Relaxed surfaces of LaMg6In6 (Immm)

Miller indices refer to the conventional cell with roughly a = 6.2 Å, b = 9.9 Å, c = 10.4 Å. A slab's termination, or an adsorbate's site, needn't be the most stable one. Unless it was free, the lattice is the bulk crystal's, which may come from another functional.

A (001) slab (12 In, 2 La and 12 Mg atoms), relaxed in r2SCAN with the first 11 atoms held:
26
Lattice="6.1631 0 0 0 9.7825 0 0 0 24.4204" pbc="T T F"
Mg 1.541 2.446 10.42
Mg 4.622 2.446 10.42
Mg 1.541 7.337 10.42
Mg 4.622 7.337 10.42
In 0 4.891 11.212
In 0 0 11.4
In 3.082 1.471 13.02
Mg 0 2.542 13.02
La 3.082 4.891 13.02
Mg 0 7.24 13.02
In 3.082 8.312 13.02
Mg 3.082 2.413 7.704
Mg 3.082 7.37 7.704
In 0 3.437 7.876
In 0 6.345 7.876
La 0 0 8.147
In 3.082 0 9.441
In 3.082 4.891 9.452
In 0 0 14.792
In 0 4.891 14.999
Mg 1.594 2.507 15.675
Mg 4.569 2.507 15.675
Mg 1.594 7.276 15.675
Mg 4.569 7.276 15.675
In 3.082 0 15.907
In 3.082 4.891 16.686

A (001) slab (24 In, 4 La and 24 Mg atoms), relaxed in r2SCAN with the first 24 atoms held:
52
Lattice="6.1631 0 0 0 19.5651 0 0 0 26.04" pbc="T T F"
La 0 0 11.4
Mg 3.082 2.349 11.4
In 0 3.421 11.4
In 0 6.362 11.4
Mg 3.082 7.433 11.4
La 0 9.783 11.4
Mg 3.082 12.132 11.4
In 0 13.203 11.4
In 0 16.145 11.4
Mg 3.082 17.216 11.4
In 3.082 4.891 13.02
In 3.082 14.674 13.02
In 3.082 0 13.208
In 3.082 9.783 13.208
Mg 1.541 2.446 14
Mg 4.622 2.446 14
Mg 1.541 7.337 14
Mg 4.622 7.337 14
Mg 1.541 12.228 14
Mg 4.622 12.228 14
Mg 1.541 17.119 14
Mg 4.622 17.119 14
In 0 4.891 14.793
In 0 14.674 14.793
In 0 0 7.807
In 0 4.954 8.423
In 0 14.611 8.423
Mg 1.491 2.422 8.75
Mg 4.672 2.422 8.75
Mg 1.491 17.143 8.75
Mg 4.672 17.143 8.75
Mg 1.513 7.441 8.799
Mg 4.65 7.441 8.799
Mg 1.513 12.124 8.799
Mg 4.65 12.124 8.799
In 3.082 0 9.373
In 3.082 9.783 9.446
In 3.082 4.909 9.653
In 3.082 14.656 9.653
In 0 0 14.871
In 0 9.783 15.053
La 3.082 4.919 16.248
La 3.082 14.646 16.248
In 3.082 8.325 16.545
In 3.082 11.24 16.545
In 3.082 1.469 16.584
In 3.082 18.096 16.584
Mg 0 2.649 16.748
Mg 0 7.224 16.705
Mg 0 12.341 16.705
Mg 0 16.916 16.748
In 0 0 17.966

A (101) slab (12 In, 2 La and 12 Mg atoms), relaxed in r2SCAN with the first 11 atoms held:
26
Lattice="7.7756 0 0 -1.6219 7.6046 0 0 0 24.5146" pbc="T T F"
La 0 0 11.393
Mg 3.888 0 11.393
In 2.152 2.659 11.393
Mg -0.811 3.802 11.393
In 4.002 4.946 11.393
In 5.346 1.966 13.122
In 0.772 5.667 13.218
Mg 2.667 0.988 14.044
Mg 0.257 2.814 14.044
Mg 5.743 4.791 14.044
Mg 3.455 6.767 14.044
In 7.699 0.062 7.823
In 3.088 3.793 8.366
Mg 2.612 0.951 8.714
Mg 0.357 2.831 8.68
Mg 5.768 4.851 8.714
Mg 3.46 6.665 8.68
In 0.665 5.754 9.438
In 5.441 1.89 9.479
In 2.851 3.985 15.092
In -1.559 7.554 15.097
La 5.345 1.967 16.363
In -0.269 4.599 16.659
In 1.6 6.908 16.659
Mg 1.489 1.935 16.799
Mg 4.572 5.745 16.799

A (110) slab (12 In, 2 La and 12 Mg atoms), relaxed in r2SCAN with the first 12 atoms held:
26
Lattice="7.7756 0 0 0.8205 7.7322 0 0 0 25.6007" pbc="T T F"
La 0 0 11.211
Mg 3.888 0 11.211
In 5.381 2.662 11.211
Mg 0.41 3.866 11.211
In 3.215 5.07 11.211
Mg 5.897 5.304 12.566
In 2.152 1.935 13.035
In 5.346 0.245 13.818
Mg 6.965 2.768 13.818
In 0.808 5.29 13.818
Mg 3.487 6.634 13.818
In 4.002 3.6 14.602
In 4.438 3.992 8.265
In 7.407 2.765 8.441
In 3.532 7.074 8.441
Mg 5.186 0.953 8.493
Mg 1.495 5.057 8.493
In 6.429 5.783 9.489
Mg 2.485 2.235 9.659
Mg 0.262 0.235 15.116
La 6.073 5.462 16.235
In 3.029 0.55 16.452
Mg 5.828 1.749 16.505
In 0.867 2.954 16.452
Mg 2.354 5.611 16.505
Mg 3.618 3.254 17.671

A (013) slab (24 In, 4 La and 24 Mg atoms), relaxed in r2SCAN with the first 19 atoms held:
52
Lattice="6.1631 0 0 3.0815 15.5679 0 0 0 28.2891" pbc="T T F"
Mg 6.163 8.562 12.007
In 6.163 11.499 12.684
La 3.082 6.347 12.791
Mg 4.622 14.131 12.791
Mg 7.704 14.131 12.791
In 6.163 1.196 12.899
Mg 6.163 4.133 13.576
In 3.082 3.123 13.934
Mg 4.622 9.521 14.425
Mg 7.704 9.521 14.425
In 3.082 12.091 14.355
In 6.163 6.951 14.495
In 3.082 0.351 14.916
Mg 3.082 14.909 15.274
In 6.163 2.278 15.952
Mg 1.541 4.911 16.059
Mg 4.622 4.911 16.059
La 6.163 12.695 16.059
In 3.082 7.543 16.166
Mg 7.749 12.65 7.894
Mg 4.57 12.655 7.895
In 6.162 15.075 7.954
In 3.082 10.123 8.417
Mg 3.108 2.315 8.492
In 6.223 3.502 8.546
In 2.93 5.159 9.298
In 6.145 10.383 9.37
Mg 4.532 7.727 9.496
Mg 1.558 7.786 9.455
La 6.165 0.036 9.662
Mg 6.162 13.302 10.345
In 3.088 12.393 10.744
In 6.179 5.699 10.937
Mg 4.585 3.189 11.143
In 3.095 0.598 11.152
Mg 1.577 3.142 11.187
In 3.078 9.572 11.67
Mg 3.035 10.523 16.854
In 6.136 9.46 17.24
Mg 1.578 0.366 17.636
Mg 4.583 0.262 17.73
In 3.104 2.947 17.877
In 3.124 13.357 17.885
In 6.198 6.641 18.182
Mg 3.151 5.765 18.746
La 6.177 3.341 19.022
In 2.547 8.56 19.161
Mg 4.553 11.14 19.342
Mg 7.546 11.437 19.289
In 5.762 13.86 19.604
In 0.116 0.181 20.299
Mg 3.125 1.171 20.283
